Relaxed structures: Fm-3m Au(111) on P-3m1 Tm2O2S(0001)

7 cells of Au(111) on 4 of Tm2O2S(0001), with [3-1-2] along [11-20]; the film is strained by −3.7% and −3.7% in the plane and +4.9% along its normal. The learned potential PET-MAD placed the film on the substrate, for up to three pairs of terminations. DFT then relaxed up to 6 Å on each side of the interface, with the rest of the substrate held and the rest of the film rigid, and the same atoms of each slab alone.

The interface (Au35O24S12Tm24), relaxed in r2SCAN+rVV10:
95
Lattice="7.4109 0 0 -3.7054 6.418 0 0 0 44.8" pbc="T T F"
O -0.001 2.14 6.853
O 3.705 2.14 6.853
O -1.853 5.349 6.853
O 1.852 5.349 6.853
Tm 1.851 1.07 7.474
Tm 5.557 1.07 7.474
Tm -0.002 4.279 7.474
Tm 3.704 4.279 7.474
S -0.001 0.001 9.373
S 3.704 0.001 9.373
S -1.854 3.21 9.373
S 1.852 3.21 9.373
Tm -0.002 2.139 11.263
Tm 3.703 2.139 11.263
Tm -1.855 5.348 11.263
Tm 1.85 5.348 11.263
O 1.853 1.07 11.882
O 5.558 1.07 11.882
O 0 4.279 11.882
O 3.705 4.279 11.882
O 0 2.139 13.556
O 3.705 2.139 13.556
O -1.853 5.348 13.556
O 1.853 5.348 13.556
Tm 1.853 1.07 14.121
Tm 5.558 1.07 14.121
Tm 0 4.279 14.121
Tm 3.705 4.279 14.121
S 0 0 15.956
S 3.705 0 15.956
S -1.853 3.209 15.956
S 1.853 3.209 15.956
Tm 0 2.139 17.791
Tm 3.705 2.139 17.791
Tm -1.853 5.348 17.791
Tm 1.853 5.348 17.791
O 1.853 1.07 18.356
O 5.558 1.07 18.356
O 0 4.279 18.356
O 3.705 4.279 18.356
O -0.001 2.14 20.028
O 3.706 2.14 20.028
O -1.853 5.348 20.028
O 1.853 5.349 20.029
Tm 1.853 1.07 20.595
Tm 5.558 1.07 20.595
Tm 0 4.279 20.595
Tm 3.705 4.279 20.596
S 0.003 0.003 22.438
S 3.703 0.003 22.436
S -1.852 3.21 22.436
S 1.851 3.207 22.438
Tm -0.006 2.146 24.291
Tm 3.71 2.144 24.283
Tm -1.854 5.342 24.284
Tm 1.853 5.351 24.285
O 1.854 1.067 24.835
O 5.557 1.074 24.806
O 0.001 4.285 24.805
O 3.705 4.277 24.805
Au 1.906 0.947 27.415
Au 6.667 0.026 27.51
Au 4.552 1.869 27.513
Au -0.212 2.774 27.54
Au 2.435 3.699 27.501
Au -2.324 4.616 27.523
Au 0.322 5.528 27.493
Au 5.071 0.287 30.044
Au 0.311 1.203 30.027
Au 2.947 2.117 30.012
Au -1.282 5.796 30.016
Au 5.597 3.038 30.055
Au 0.835 3.958 30.052
Au 3.48 4.87 30.053
Au 3.466 0.522 32.507
Au 6.112 1.439 32.507
Au 1.348 2.356 32.507
Au 3.995 3.273 32.507
Au -0.769 4.189 32.507
Au 1.877 5.106 32.507
Au -2.887 6.023 32.507
Au 1.884 0.825 35.008
Au 4.531 1.742 35.008
Au -0.233 2.659 35.008
Au 2.414 3.576 35.008
Au -2.351 4.493 35.008
Au 0.296 5.41 35.008
Au 2.943 6.327 35.008
Au 5.061 0.216 37.572
Au 0.297 1.133 37.572
Au 2.944 2.05 37.572
Au 5.591 2.967 37.572
Au 0.826 3.884 37.572
Au 3.473 4.8 37.572
Au -1.291 5.717 37.572

The strained slab of Fm-3m Au(111) alone (Au35), relaxed in r2SCAN+rVV10:
35
Lattice="7.4109 0 0 -3.7054 6.418 0 0 0 24" pbc="T T F"
Au 1.905 0.894 6.977
Au 4.552 1.811 6.976
Au -0.212 2.728 6.976
Au 2.434 3.645 6.977
Au -2.33 4.561 6.976
Au 0.317 5.478 6.976
Au 2.963 6.395 6.976
Au 5.078 0.301 9.527
Au 0.314 1.218 9.527
Au 2.961 2.135 9.528
Au 5.607 3.051 9.527
Au 0.843 3.968 9.527
Au 3.49 4.885 9.527
Au -1.274 5.802 9.527
Au 3.483 0.625 12.006
Au 6.129 1.542 12.006
Au 1.365 2.459 12.006
Au 4.012 3.376 12.006
Au -0.752 4.293 12.006
Au 1.895 5.209 12.006
Au -2.869 6.126 12.006
Au 6.665 0.012 14.507
Au 1.901 0.928 14.507
Au 4.548 1.845 14.507
Au -0.216 2.762 14.507
Au 2.431 3.679 14.507
Au -2.333 4.596 14.507
Au 0.313 5.513 14.507
Au 5.078 0.319 17.072
Au 0.314 1.236 17.072
Au 2.961 2.153 17.072
Au 5.608 3.07 17.072
Au 0.843 3.987 17.072
Au 3.49 4.904 17.072
Au -1.274 5.82 17.072
